Relaxed structures from a DFT study of interstitial Se inside the layer in free-standing monolayer WSSe (Janus 2H)

They can include metastable forms and reference structures, such as a clean host or a free molecule. Learned potentials proposed many of the starting structures, and made any amorphous part.

A slab (S36Se37W36, charge +2), relaxed in r2SCAN+rVV10:
109
Lattice="19.4011 0 0 -9.7005 16.8018 0 0 0 19" pbc="T T F"
Se 8.393 15.686 7.523
Se 14.539 4.858 7.727
Se 1.442 15.777 7.727
Se 3.228 1.873 7.799
Se 6.468 1.877 7.787
Se 9.727 1.864 7.812
Se 11.33 4.64 7.812
Se -1.61 4.741 7.804
Se 1.621 4.651 7.815
Se 4.853 4.665 7.793
Se 8.088 4.661 7.793
Se -3.22 7.532 7.777
Se 0.018 7.475 7.786
Se 3.245 7.457 7.789
Se 6.467 7.46 7.793
Se 9.689 7.456 7.787
Se 12.909 7.511 7.777
Se 1.615 10.242 7.786
Se -4.852 10.276 7.761
Se -1.622 10.267 7.762
Se 4.862 10.267 7.816
Se 8.072 10.264 7.799
Se 11.317 10.257 7.775
Se -6.442 13.05 7.76
Se -0.052 13.018 7.777
Se 3.17 13.019 7.804
Se 9.75 13.004 7.811
Se -3.245 13.059 7.761
Se -8.007 15.851 7.811
Se -4.845 15.868 7.775
Se -1.671 15.862 7.777
Se 13.053 1.794 7.942
Se -0.046 1.855 7.893
Se 16.181 2.035 7.875
Se 6.451 13.108 7.893
Se 4.707 15.767 7.875
W 3.286 0.01 9.504
W 6.447 0 9.484
W 1.633 2.786 9.527
W 4.852 2.801 9.496
W 8.089 2.794 9.494
W 11.333 2.787 9.53
W 0.011 5.632 9.506
W 3.243 5.6 9.498
W 6.471 5.595 9.493
W 9.705 5.594 9.494
W -3.237 5.706 9.504
W 12.919 5.673 9.501
W -4.857 8.437 9.476
W -1.605 8.432 9.481
W 1.629 8.39 9.491
W 4.852 8.387 9.498
W 8.081 8.393 9.496
W 11.304 8.412 9.484
W 9.715 11.145 9.504
W -6.457 11.197 9.472
W -3.239 11.2 9.467
W -0.024 11.169 9.481
W 3.209 11.17 9.507
W 6.484 11.189 9.528
W 1.521 13.946 9.504
W -8.016 13.958 9.491
W -4.845 13.989 9.472
W -1.655 13.983 9.476
W -0.074 16.772 9.501
W 14.895 0.731 9.607
W -1.591 2.966 9.57
W 14.583 3.23 9.551
W 4.717 13.89 9.57
W 8.228 13.979 9.552
W 2.874 16.554 9.551
W -9.613 16.682 9.552
Se 7.337 16.295 9.695
S 13.031 1.806 11.02
S -0.015 1.868 11.041
S 3.258 1.867 11.049
S 6.469 1.867 11.021
S 9.694 1.861 11.033
S 1.632 4.672 11.035
S 4.859 4.666 11.027
S 8.086 4.662 11.022
S 11.316 4.669 11.033
S 0.01 7.497 11.027
S 3.24 7.46 11.032
S 6.469 7.455 11.027
S 9.698 7.46 11.021
S 12.915 7.533 11.023
S -3.225 7.56 11.026
S 1.593 10.238 11.027
S 4.85 10.246 11.035
S 8.093 10.241 11.049
S -4.847 10.283 11.011
S -1.634 10.274 11.017
S 11.342 10.251 11.022
S -6.42 13.037 11.026
S -0.079 13.009 11.026
S 9.804 12.974 11.041
S -3.249 13.052 11.011
S 6.454 13.075 11.041
S -7.954 15.82 11.041
S -4.827 15.849 11.022
S -1.687 15.846 11.023
S 16.139 2.155 11.139
S -1.606 4.803 11.074
S 14.53 4.933 11.146
S 3.118 12.985 11.074
S 1.373 15.747 11.146
S 4.583 15.743 11.139
S 8.525 15.609 11.477

A slab (S36Se37W36), relaxed in r2SCAN+rVV10:
109
Lattice="19.4011 0 0 -9.7005 16.8018 0 0 0 19" pbc="T T F"
Se 9.701 1.859 7.63
Se 8.078 4.669 7.63
Se 11.323 4.669 7.63
Se 6.445 1.853 7.678
Se 12.957 1.853 7.678
Se 4.833 4.667 7.672
Se 14.569 4.667 7.672
Se -3.225 7.472 7.687
Se 0 7.456 7.699
Se 3.225 7.472 7.686
Se 6.457 7.481 7.672
Se 9.701 7.492 7.679
Se 12.944 7.481 7.672
Se -1.626 10.272 7.7
Se 1.627 10.273 7.7
Se 0 13.057 7.687
Se -1.624 15.851 7.672
Se 1.625 15.851 7.672
Se 3.193 1.85 7.819
Se 16.209 1.85 7.819
Se -1.605 4.633 7.764
Se 1.605 4.633 7.764
Se -4.872 10.294 7.765
Se 4.873 10.294 7.764
Se 8.077 10.31 7.82
Se 11.324 10.31 7.82
Se -3.268 13.073 7.765
Se 3.269 13.073 7.765
Se -4.884 15.839 7.82
Se 4.885 15.84 7.82
Se 0 1.811 7.913
Se -6.515 13.094 7.915
Se 6.516 13.095 7.914
Se 9.701 13.119 8.262
Se -8.129 15.841 8.262
Se 8.131 15.841 8.262
W 9.701 0.003 9.35
W 8.093 2.804 9.334
W 11.308 2.804 9.334
W 6.471 5.598 9.349
W 9.701 5.589 9.334
W 12.931 5.597 9.35
W 6.518 -0.001 9.408
W 12.883 0 9.407
W 4.876 2.843 9.407
W 14.525 2.843 9.407
W -3.245 5.622 9.399
W 0 5.63 9.437
W 3.246 5.623 9.398
W -4.836 8.378 9.4
W -1.611 8.403 9.393
W 1.612 8.403 9.393
W 4.837 8.378 9.399
W 8.059 8.355 9.407
W 11.342 8.355 9.408
W -3.207 11.185 9.438
W 0 11.194 9.393
W 3.208 11.185 9.437
W -1.59 13.999 9.4
W 1.591 13.999 9.399
W 3.399 0.095 9.613
W 16.003 0.094 9.612
W -1.608 2.857 9.558
W 1.608 2.857 9.558
W 9.701 11.009 9.613
W -6.412 11.178 9.559
W 6.413 11.178 9.558
W -4.804 13.964 9.559
W 4.805 13.964 9.558
W 0 0.321 9.907
W -7.805 13.84 9.908
W 7.806 13.84 9.907
S 6.522 1.898 10.904
S 9.701 1.88 10.865
S 12.879 1.898 10.904
S 4.887 4.709 10.916
S 8.096 4.659 10.865
S 11.305 4.659 10.866
S 14.515 4.709 10.916
S 6.448 7.413 10.916
S 9.701 7.403 10.905
S 12.953 7.413 10.916
S -3.224 7.471 10.929
S 0 7.5 10.941
S 3.225 7.472 10.929
S -1.587 10.25 10.941
S 1.588 10.25 10.941
S 0.001 13.057 10.93
S -1.561 15.877 10.916
S 1.562 15.878 10.916
S 3.343 2.023 11.043
S 16.059 2.022 11.043
S -1.647 4.779 10.989
S 1.648 4.779 10.989
S 8.003 10.094 11.043
S 11.399 10.093 11.044
S -4.768 10.183 10.99
S 4.768 10.184 10.989
S -3.12 13.037 10.99
S 3.121 13.037 10.989
Se 9.701 14.934 11.009
S -4.66 15.883 11.043
S 4.661 15.884 11.043
S 0 2.193 11.281
S -6.184 12.903 11.282
S 6.185 12.904 11.281
S 9.702 12.516 11.37
S -7.606 16.143 11.37
S 7.608 16.144 11.369

A slab (S36Se37W36), relaxed in r2SCAN+rVV10:
109
Lattice="19.4011 0 0 -9.7005 16.8018 0 0 0 19" pbc="T T F"
Se 8.395 15.692 7.487
Se 14.543 4.869 7.717
Se -4.85 10.282 7.741
Se -1.621 10.271 7.742
Se -6.441 13.054 7.746
Se -3.244 13.063 7.741
Se 1.439 15.776 7.718
Se 3.225 1.879 7.795
Se 6.474 1.878 7.776
Se 9.738 1.863 7.8
Se 11.34 4.639 7.8
Se -1.601 4.736 7.789
Se 1.617 4.651 7.805
Se 4.856 4.667 7.784
Se 8.096 4.661 7.786
Se -3.214 7.536 7.759
Se 0.019 7.479 7.77
Se 3.249 7.46 7.781
Se 6.471 7.464 7.784
Se 9.695 7.457 7.775
Se 12.915 7.519 7.76
Se 1.617 10.247 7.77
Se 4.865 10.277 7.805
Se 8.07 10.27 7.795
Se 11.32 10.262 7.755
Se -0.048 13.019 7.759
Se 3.184 13.022 7.79
Se 9.75 13.012 7.806
Se -8.009 15.854 7.805
Se -4.843 15.871 7.756
Se -1.67 15.86 7.76
Se -0.038 1.833 7.877
Se 13.063 1.793 7.935
Se 16.184 2.043 7.879
Se 6.478 13.117 7.876
Se 4.709 15.768 7.88
W -3.238 11.205 9.446
W 3.296 0.001 9.489
W 1.626 2.792 9.518
W 4.861 2.802 9.483
W 8.097 2.791 9.481
W 11.35 2.783 9.516
W 14.588 3.224 9.537
W 0.008 5.644 9.492
W 3.243 5.6 9.486
W 6.476 5.596 9.481
W 9.716 5.595 9.481
W -3.231 5.719 9.487
W 12.929 5.69 9.484
W -4.849 8.446 9.456
W -1.602 8.44 9.462
W 1.625 8.397 9.475
W 4.856 8.394 9.486
W 8.088 8.391 9.483
W 11.312 8.419 9.467
W 9.732 11.147 9.489
W -6.453 11.197 9.454
W -0.026 11.171 9.462
W 3.201 11.174 9.492
W 6.48 11.198 9.518
W 1.516 13.942 9.488
W -8.008 13.959 9.479
W -4.839 13.992 9.454
W -1.654 13.979 9.456
W 2.887 16.559 9.537
W -3.251 16.799 9.467
W -0.078 16.763 9.485
W 14.913 0.726 9.606
W -1.589 2.966 9.56
W 4.723 13.896 9.561
W 8.235 13.985 9.551
W -9.609 16.678 9.551
Se 7.35 16.295 9.709
S -0.001 1.844 11.029
S 13.037 1.808 11.003
S 3.259 1.869 11.027
S 6.476 1.864 11.006
S 9.705 1.854 11.016
S 1.625 4.679 11.021
S 4.862 4.667 11.013
S 8.095 4.662 11.006
S 11.332 4.672 11.016
S 0.008 7.506 11.01
S 3.24 7.465 11.013
S 6.474 7.458 11.013
S 9.708 7.463 11.006
S 12.924 7.544 11.005
S -3.221 7.57 11.007
S 1.588 10.243 11.01
S 8.096 10.246 11.027
S -4.843 10.289 10.991
S -1.636 10.28 10.999
S 4.845 10.256 11.021
S 11.352 10.254 11.01
S -6.412 13.037 11.008
S -0.081 13.007 11.008
S 9.817 12.971 11.028
S -3.247 13.053 10.992
S 6.488 13.081 11.031
S -7.94 15.816 11.029
S -4.82 15.847 11.01
S -1.687 15.84 11.005
S 16.147 2.176 11.123
S -1.603 4.814 11.061
S 14.538 4.95 11.12
S 3.115 12.985 11.061
S 1.367 15.74 11.121
S 4.575 15.733 11.123
S 8.566 15.593 11.513

A slab (S36Se37W36, net moment 2 μB), relaxed in r2SCAN+rVV10:
109
Lattice="19.4011 0 0 -9.7005 16.8018 0 0 0 19" pbc="T T F"
Se 8.411 15.675 7.5
Se 14.543 4.856 7.721
Se -4.853 10.276 7.741
Se -1.625 10.268 7.743
Se -6.436 13.046 7.742
Se -3.245 13.06 7.741
Se 1.446 15.774 7.721
Se 3.219 1.88 7.797
Se 6.47 1.878 7.779
Se 9.735 1.86 7.806
Se 11.337 4.635 7.806
Se 1.612 4.652 7.808
Se 4.85 4.666 7.791
Se 8.09 4.659 7.789
Se -1.607 4.754 7.77
Se -3.222 7.534 7.76
Se 0.016 7.479 7.773
Se 3.243 7.458 7.786
Se 6.464 7.462 7.791
Se 9.688 7.453 7.779
Se 12.911 7.509 7.762
Se 1.61 10.242 7.773
Se 4.857 10.273 7.808
Se 8.061 10.267 7.797
Se 11.317 10.252 7.759
Se -0.055 13.018 7.761
Se 3.159 13.01 7.77
Se 9.758 12.998 7.797
Se -7.998 15.847 7.797
Se -4.84 15.87 7.758
Se -1.668 15.861 7.762
Se -0.045 1.828 7.896
Se 13.065 1.787 7.941
Se 16.194 2.03 7.886
Se 6.474 13.119 7.896
Se 4.719 15.757 7.886
W -3.241 11.201 9.446
W 3.294 0.002 9.489
W 1.625 2.794 9.523
W 4.855 2.799 9.488
W 8.093 2.79 9.485
W 11.344 2.78 9.52
W 14.594 3.218 9.543
W -0.001 5.646 9.496
W 3.235 5.599 9.492
W 6.471 5.594 9.487
W 9.71 5.591 9.485
W -3.233 5.719 9.491
W 12.926 5.679 9.488
W -4.855 8.442 9.457
W -1.609 8.438 9.463
W 1.618 8.396 9.479
W 4.849 8.394 9.492
W 8.083 8.391 9.488
W 11.309 8.409 9.469
W 9.726 11.141 9.489
W -6.453 11.192 9.453
W -0.032 11.169 9.463
W 3.19 11.173 9.496
W 6.473 11.191 9.523
W -8.001 13.949 9.474
W 1.511 13.935 9.491
W -4.839 13.988 9.453
W -1.658 13.979 9.457
W 8.259 13.98 9.547
W 2.889 16.549 9.543
W -9.598 16.655 9.547
W -3.249 16.799 9.469
W -0.076 16.762 9.488
W 14.919 0.717 9.608
W -1.586 3.025 9.563
W 4.667 13.856 9.563
Se 7.354 16.285 9.715
S -0.018 1.835 11.015
S 13.037 1.803 11.007
S 3.254 1.865 11.033
S 6.472 1.862 11.01
S 9.701 1.852 11.02
S 1.617 4.68 11.026
S 4.856 4.665 11.017
S 8.09 4.659 11.012
S 11.327 4.668 11.02
S 0.002 7.508 11.013
S 3.233 7.463 11.019
S 6.468 7.457 11.017
S 9.703 7.459 11.01
S 12.921 7.536 11.007
S -3.228 7.57 11.009
S 1.579 10.239 11.013
S 8.091 10.245 11.033
S 11.35 10.246 11.007
S -4.846 10.285 10.992
S -1.641 10.278 10.999
S 4.835 10.254 11.026
S -6.409 13.03 11.007
S -3.25 13.049 10.992
S -0.09 13.005 11.009
S 9.828 12.962 11.028
S 6.482 13.093 11.015
S -7.932 15.805 11.028
S -4.82 15.845 11.007
S -1.687 15.839 11.007
S 16.152 2.164 11.121
S -1.608 4.839 11.089
S 14.538 4.941 11.125
S 3.085 12.968 11.089
S 1.37 15.737 11.125
S 4.581 15.727 11.121
S 8.573 15.582 11.5

A slab (S36Se37W36), relaxed in r2SCAN+rVV10:
109
Lattice="19.4011 0 0 -9.7005 16.8018 0 0 0 19" pbc="T T F"
Se 8.397 15.689 7.488
Se 14.544 4.87 7.715
Se -4.849 10.281 7.741
Se -1.62 10.271 7.742
Se -6.44 13.054 7.746
Se -3.243 13.062 7.741
Se 1.438 15.775 7.715
Se 3.227 1.878 7.795
Se 6.475 1.877 7.776
Se 9.738 1.862 7.798
Se 11.341 4.639 7.798
Se -1.599 4.736 7.787
Se 1.619 4.651 7.804
Se 4.857 4.666 7.784
Se 8.097 4.661 7.785
Se -3.213 7.535 7.758
Se 0.021 7.479 7.769
Se 3.25 7.459 7.781
Se 6.472 7.464 7.784
Se 9.696 7.457 7.776
Se 12.917 7.52 7.759
Se 1.618 10.246 7.769
Se 4.866 10.276 7.804
Se 8.072 10.27 7.795
Se 11.322 10.261 7.755
Se -0.048 13.018 7.758
Se 3.184 13.02 7.787
Se 9.753 13.011 7.805
Se -8.007 15.854 7.805
Se -4.841 15.87 7.755
Se -1.669 15.859 7.759
Se -0.035 1.832 7.875
Se 13.064 1.793 7.93
Se 16.185 2.044 7.874
Se 6.48 13.118 7.875
Se 4.707 15.767 7.874
W -3.236 11.204 9.446
W 3.298 0.001 9.489
W 1.627 2.792 9.517
W 4.863 2.802 9.483
W 8.099 2.791 9.48
W 11.352 2.782 9.513
W 14.589 3.223 9.533
W 0.01 5.644 9.49
W 3.244 5.599 9.486
W 6.477 5.596 9.481
W 9.717 5.594 9.48
W -3.23 5.719 9.485
W 12.931 5.689 9.483
W -4.848 8.445 9.455
W -1.601 8.44 9.461
W 1.627 8.396 9.475
W 4.858 8.394 9.486
W 8.09 8.391 9.483
W 11.314 8.419 9.467
W 9.733 11.147 9.489
W -6.451 11.197 9.454
W -0.024 11.17 9.461
W 3.202 11.173 9.49
W 6.481 11.198 9.517
W 1.518 13.941 9.485
W -8.006 13.958 9.479
W -4.837 13.992 9.454
W -1.653 13.979 9.455
W 2.888 16.559 9.533
W -3.249 16.798 9.467
W -0.077 16.762 9.483
W 14.913 0.725 9.6
W -1.587 2.965 9.557
W 4.723 13.895 9.557
W 8.239 13.984 9.55
W -9.607 16.679 9.55
Se 7.351 16.293 9.706
S 0 1.843 11.028
S 13.04 1.807 10.999
S 3.26 1.869 11.027
S 6.478 1.864 11.006
S 9.707 1.853 11.014
S 1.626 4.679 11.02
S 4.863 4.667 11.013
S 8.097 4.661 11.006
S 11.334 4.671 11.014
S 0.009 7.505 11.009
S 3.241 7.464 11.013
S 6.475 7.458 11.013
S 9.71 7.462 11.005
S 12.926 7.543 11.004
S -3.219 7.569 11.006
S 1.59 10.243 11.009
S 8.097 10.246 11.027
S -4.841 10.288 10.991
S -1.634 10.279 10.998
S 4.846 10.256 11.02
S 11.353 10.253 11.01
S -6.41 13.037 11.008
S -0.079 13.007 11.006
S 9.82 12.97 11.029
S -3.245 13.052 10.991
S 6.488 13.082 11.028
S -7.938 15.816 11.029
S -4.819 15.847 11.01
S -1.685 15.839 11.004
S 16.149 2.174 11.118
S -1.602 4.812 11.059
S 14.54 4.948 11.118
S 3.116 12.985 11.059
S 1.369 15.74 11.118
S 4.576 15.733 11.118
S 8.569 15.59 11.512

A slab (S36Se37W36, charge +1, net moment 1 μB), relaxed in r2SCAN+rVV10:
109
Lattice="19.4011 0 0 -9.7005 16.8018 0 0 0 19" pbc="T T F"
Se 8.398 15.687 7.505
Se 14.543 4.865 7.72
Se -4.849 10.28 7.749
Se -3.242 13.062 7.749
Se 1.443 15.777 7.721
Se 3.226 1.876 7.796
Se 6.471 1.878 7.779
Se 9.733 1.865 7.803
Se 11.335 4.641 7.803
Se -1.604 4.74 7.794
Se 1.619 4.651 7.809
Se 4.855 4.667 7.787
Se 8.092 4.662 7.787
Se -3.216 7.536 7.765
Se 0.02 7.478 7.777
Se 3.248 7.459 7.784
Se 6.469 7.464 7.787
Se 9.693 7.458 7.779
Se 12.914 7.516 7.766
Se 1.618 10.246 7.777
Se -1.619 10.27 7.751
Se 4.865 10.274 7.809
Se 8.072 10.269 7.795
Se 11.321 10.26 7.763
Se -0.049 13.019 7.766
Se 3.178 13.022 7.795
Se 9.755 13.007 7.806
Se -6.438 13.052 7.751
Se -8.004 15.852 7.806
Se -4.841 15.87 7.763
Se -1.668 15.862 7.767
Se -0.042 1.842 7.884
Se 13.057 1.796 7.935
Se 16.183 2.04 7.873
Se 6.468 13.117 7.884
Se 4.71 15.77 7.873
W 3.293 0.006 9.494
W 6.451 -0.001 9.473
W 1.63 2.789 9.521
W 4.857 2.803 9.487
W 8.094 2.794 9.485
W 11.341 2.787 9.52
W 14.588 3.227 9.541
W 0.011 5.639 9.497
W 3.243 5.6 9.49
W 6.474 5.597 9.485
W 9.711 5.596 9.484
W -3.234 5.716 9.493
W 12.924 5.682 9.489
W -4.851 8.442 9.463
W -1.602 8.437 9.47
W 1.628 8.395 9.482
W 4.855 8.393 9.49
W 8.086 8.394 9.487
W 11.31 8.416 9.473
W 9.725 11.147 9.494
W -6.452 11.197 9.461
W -3.236 11.203 9.454
W -0.023 11.171 9.47
W 3.207 11.173 9.498
W 6.483 11.195 9.521
W 1.517 13.945 9.494
W -8.007 13.957 9.483
W -4.839 13.991 9.461
W -1.652 13.982 9.464
W 2.884 16.556 9.542
W -0.075 16.77 9.49
W 14.905 0.729 9.603
W -1.589 2.969 9.563
W 4.72 13.894 9.563
W 8.239 13.985 9.55
W -9.608 16.676 9.55
Se 7.346 16.295 9.703
S 13.034 1.81 11.008
S -0.009 1.854 11.032
S 3.259 1.868 11.036
S 6.473 1.867 11.011
S 9.7 1.859 11.022
S 1.629 4.676 11.026
S 4.861 4.668 11.018
S 8.091 4.663 11.012
S 11.324 4.672 11.021
S 0.011 7.502 11.017
S 3.241 7.463 11.02
S 6.473 7.458 11.018
S 9.704 7.463 11.011
S 12.921 7.539 11.011
S -3.222 7.567 11.015
S 1.592 10.242 11.017
S 8.096 10.245 11.036
S -4.843 10.286 10.999
S -1.633 10.278 11.006
S 4.849 10.253 11.026
S 11.349 10.253 11.013
S -6.412 13.037 11.015
S -0.08 13.009 11.016
S 9.816 12.972 11.033
S -3.246 13.053 10.999
S 6.475 13.082 11.033
S -7.943 15.816 11.033
S -4.821 15.849 11.014
S -1.685 15.845 11.011
S 16.142 2.168 11.128
S -1.604 4.811 11.066
S 14.535 4.943 11.129
S 3.117 12.986 11.067
S 1.371 15.745 11.13
S 4.579 15.741 11.129
S 8.553 15.597 11.495

A slab (S36Se37W36, charge +2), relaxed in HSE06:
109
Lattice="19.3317 0 0 -9.6658 16.7417 0 0 0 19" pbc="T T F"
Se 8.372 15.629 7.54
Se 14.493 4.848 7.735
Se 1.437 15.718 7.735
Se 3.221 1.868 7.803
Se 6.449 1.871 7.792
Se 9.697 1.858 7.818
Se 1.619 4.637 7.821
Se 8.064 4.646 7.797
Se 11.294 4.624 7.818
Se -1.6 4.727 7.809
Se 4.84 4.65 7.797
Se 3.237 7.432 7.793
Se 6.448 7.435 7.797
Se 9.659 7.431 7.792
Se -3.205 7.51 7.779
Se 0.022 7.451 7.79
Se 12.867 7.489 7.78
Se -4.832 10.242 7.763
Se -1.613 10.232 7.765
Se 1.613 10.207 7.79
Se 4.849 10.231 7.821
Se 8.048 10.228 7.803
Se 11.28 10.224 7.778
Se -6.416 13.005 7.763
Se -3.231 13.015 7.763
Se -0.051 12.972 7.779
Se 3.16 12.973 7.809
Se 9.719 12.96 7.817
Se -7.976 15.797 7.817
Se -4.825 15.813 7.779
Se -1.663 15.806 7.78
Se -0.041 1.855 7.898
Se 16.127 2.035 7.89
Se 6.428 13.06 7.898
Se 4.689 15.709 7.89
Se 13.019 1.785 7.953
W 3.278 0.011 9.504
W 6.427 0 9.483
W 1.633 2.778 9.528
W 4.84 2.793 9.495
W 8.064 2.785 9.494
W 11.297 2.778 9.531
W 0.015 5.616 9.507
W 3.236 5.582 9.498
W 6.452 5.576 9.492
W 9.675 5.575 9.494
W -3.219 5.694 9.504
W 12.876 5.659 9.501
W -4.835 8.411 9.475
W -1.596 8.405 9.48
W 1.626 8.362 9.491
W 4.838 8.358 9.498
W 8.056 8.364 9.495
W 11.269 8.385 9.483
W -0.022 11.131 9.48
W 3.199 11.131 9.507
W 6.465 11.149 9.528
W 9.685 11.108 9.504
W -6.43 11.16 9.471
W -3.224 11.162 9.465
W -7.982 13.909 9.491
W -4.825 13.94 9.471
W -1.647 13.934 9.474
W 1.514 13.892 9.504
W -0.074 16.713 9.501
W 14.844 0.73 9.614
W -1.576 2.961 9.573
W 14.536 3.222 9.555
W 4.702 13.836 9.573
W 8.2 13.928 9.554
W 2.866 16.494 9.555
W -9.573 16.629 9.554
Se 7.318 16.237 9.702
S 12.998 1.797 11.016
S -0.008 1.869 11.04
S 3.253 1.861 11.046
S 6.45 1.861 11.017
S 9.663 1.855 11.03
S 8.061 4.647 11.019
S 1.631 4.659 11.031
S 4.846 4.652 11.023
S 11.279 4.655 11.03
S 3.232 7.435 11.027
S 6.45 7.429 11.023
S 9.668 7.436 11.017
S -3.21 7.539 11.023
S 0.013 7.474 11.023
S 12.873 7.512 11.02
S -4.826 10.25 11.006
S -1.626 10.24 11.013
S 1.589 10.203 11.023
S 4.836 10.21 11.031
S 8.07 10.204 11.045
S 11.306 10.217 11.018
S 9.776 12.929 11.038
S -6.393 12.992 11.022
S -3.235 13.006 11.006
S -0.08 12.962 11.023
S 6.432 13.024 11.04
S -7.92 15.762 11.038
S -4.806 15.793 11.018
S -1.68 15.789 11.019
S 16.084 2.159 11.134
S -1.595 4.793 11.073
S 14.484 4.927 11.141
S 3.105 12.937 11.073
S 1.364 15.686 11.141
S 4.56 15.684 11.135
S 8.501 15.555 11.46

A slab (S36Se37W36, charge +1, net moment 1 μB), relaxed in HSE06:
109
Lattice="19.3317 0 0 -9.6658 16.7417 0 0 0 19" pbc="T T F"
Se 8.38 15.624 7.523
Se 14.492 4.852 7.736
Se 1.433 15.717 7.736
Se 3.217 1.869 7.805
Se 6.449 1.871 7.79
Se 9.699 1.857 7.817
Se 1.614 4.635 7.821
Se 8.064 4.645 7.798
Se 11.296 4.623 7.817
Se -1.598 4.723 7.808
Se 4.838 4.65 7.797
Se 3.237 7.432 7.794
Se 6.447 7.436 7.797
Se 9.659 7.431 7.79
Se -3.203 7.51 7.774
Se 0.021 7.451 7.787
Se 12.868 7.49 7.776
Se -4.831 10.242 7.757
Se -1.613 10.232 7.759
Se 1.613 10.208 7.787
Se 4.848 10.236 7.821
Se 8.044 10.231 7.805
Se 11.28 10.223 7.772
Se -6.413 13.004 7.757
Se -3.231 13.014 7.757
Se -0.051 12.971 7.774
Se 3.166 12.974 7.808
Se 9.722 12.959 7.814
Se -7.973 15.794 7.814
Se -4.824 15.813 7.772
Se -1.664 15.804 7.776
Se -0.042 1.839 7.896
Se 16.123 2.037 7.897
Se 6.441 13.068 7.895
Se 4.687 15.711 7.897
Se 13.019 1.785 7.955
W 3.282 0.004 9.499
W 1.626 2.779 9.527
W 4.841 2.792 9.493
W 8.065 2.784 9.492
W 11.301 2.776 9.529
W 0.012 5.62 9.505
W 3.233 5.58 9.497
W 6.452 5.576 9.491
W 9.677 5.575 9.492
W -3.221 5.702 9.501
W 12.877 5.666 9.498
W -4.833 8.414 9.468
W -1.596 8.407 9.475
W 1.622 8.364 9.488
W 4.839 8.362 9.497
W 8.057 8.363 9.493
W 11.27 8.387 9.478
W -0.024 11.13 9.475
W 3.194 11.131 9.505
W 9.692 11.108 9.499
W -6.428 11.157 9.464
W -3.225 11.163 9.458
W 6.461 11.154 9.527
W -7.976 13.906 9.486
W -4.821 13.94 9.464
W -1.648 13.93 9.468
W 1.507 13.89 9.501
W -3.239 16.739 9.478
W -0.079 16.709 9.498
W 14.85 0.728 9.621
W -1.581 2.958 9.574
W 14.536 3.218 9.554
W 4.702 13.842 9.574
W 8.21 13.929 9.554
W 2.871 16.496 9.554
W -9.569 16.618 9.554
Se 7.324 16.234 9.715
S -0.005 1.848 11.037
S 12.994 1.799 11.013
S 3.25 1.86 11.038
S 6.45 1.858 11.013
S 9.664 1.852 11.026
S 8.062 4.646 11.015
S 1.625 4.659 11.029
S 4.845 4.65 11.021
S 11.283 4.657 11.026
S 3.23 7.436 11.023
S 6.45 7.43 11.021
S 9.67 7.437 11.013
S -3.21 7.545 11.019
S 0.01 7.477 11.019
S 12.875 7.516 11.014
S -1.628 10.241 11.007
S 1.585 10.204 11.019
S 4.832 10.215 11.029
S 8.069 10.207 11.038
S 11.31 10.217 11.015
S -4.825 10.251 11
S 9.786 12.925 11.034
S -6.388 12.989 11.015
S -3.235 13.005 11
S -0.084 12.959 11.019
S 6.452 13.031 11.037
S -7.911 15.756 11.034
S -4.804 15.79 11.015
S -1.682 15.785 11.014
S 16.081 2.169 11.135
S -1.598 4.798 11.071
S 14.484 4.936 11.132
S 3.101 12.937 11.071
S 1.357 15.681 11.132
S 4.551 15.682 11.135
S 8.524 15.54 11.477

A slab (S36Se37W36), relaxed in HSE06:
109
Lattice="19.3317 0 0 -9.6658 16.7417 0 0 0 19" pbc="T T F"
Se 9.666 1.853 7.634
Se 8.049 4.653 7.634
Se 11.283 4.653 7.633
Se 6.419 1.846 7.685
Se 12.912 1.846 7.685
Se 4.815 4.651 7.677
Se 14.517 4.651 7.676
Se -3.214 7.445 7.69
Se 0.001 7.429 7.703
Se 3.215 7.445 7.691
Se 6.435 7.456 7.677
Se 9.666 7.468 7.684
Se 12.897 7.456 7.676
Se -1.621 10.237 7.703
Se 1.622 10.237 7.703
Se 0 13.012 7.691
Se -1.619 15.796 7.677
Se 1.62 15.795 7.677
Se 3.179 1.843 7.829
Se 16.153 1.843 7.829
Se -1.598 4.615 7.771
Se 1.598 4.615 7.771
Se -4.856 10.259 7.77
Se 4.857 10.26 7.771
Se 8.049 10.277 7.829
Se 11.284 10.277 7.829
Se -3.258 13.028 7.77
Se 3.259 13.028 7.771
Se -4.87 15.784 7.829
Se 4.87 15.783 7.83
Se 0 1.799 7.932
Se -6.496 13.051 7.932
Se 6.497 13.051 7.933
Se 9.665 13.08 8.285
Se -8.108 15.782 8.286
Se 8.107 15.781 8.286
W 9.666 0.003 9.349
W 8.064 2.795 9.333
W 11.268 2.795 9.333
W 6.448 5.579 9.349
W 9.666 5.569 9.333
W 12.885 5.578 9.348
W 6.495 -0.001 9.409
W 12.837 -0.001 9.41
W 4.858 2.835 9.41
W 14.474 2.835 9.409
W -3.234 5.603 9.399
W 0 5.612 9.438
W 3.234 5.603 9.4
W -4.819 8.349 9.399
W 4.819 8.349 9.4
W 8.029 8.327 9.41
W 11.303 8.326 9.409
W -1.605 8.374 9.391
W 1.606 8.374 9.392
W -3.195 11.145 9.438
W 3.195 11.146 9.439
W 0 11.155 9.392
W -1.585 13.95 9.399
W 1.585 13.95 9.4
W 3.387 0.097 9.618
W 15.945 0.096 9.618
W -1.604 2.851 9.565
W 1.604 2.851 9.565
W 9.666 10.969 9.617
W -6.387 11.136 9.564
W 6.388 11.136 9.565
W -4.783 13.915 9.564
W 4.784 13.915 9.565
W 0 0.322 9.926
W -7.776 13.789 9.924
W 7.776 13.789 9.926
S 6.499 1.892 10.901
S 9.666 1.874 10.861
S 12.832 1.892 10.901
S 8.067 4.643 10.861
S 11.265 4.643 10.861
S 4.87 4.695 10.913
S 14.462 4.695 10.913
S -3.212 7.446 10.925
S 3.212 7.446 10.925
S 6.424 7.387 10.913
S 9.666 7.376 10.901
S 12.908 7.387 10.913
S 0 7.476 10.937
S -1.58 10.213 10.937
S 1.58 10.213 10.937
S 0 13.01 10.925
S -1.555 15.821 10.913
S 1.555 15.821 10.913
S 3.334 2.017 11.045
S 15.998 2.018 11.045
S -1.642 4.768 10.988
S 1.643 4.768 10.989
S -4.747 10.145 10.988
S 4.747 10.145 10.989
S 7.976 10.055 11.045
S 11.357 10.055 11.044
S -3.104 12.99 10.988
S 3.105 12.99 10.989
Se 9.666 14.881 11.008
S -4.642 15.83 11.044
S 4.642 15.83 11.045
S 0 2.203 11.286
S -6.147 12.85 11.284
S 6.148 12.85 11.286
S 9.666 12.477 11.366
S -7.586 16.085 11.367
S 7.586 16.086 11.366
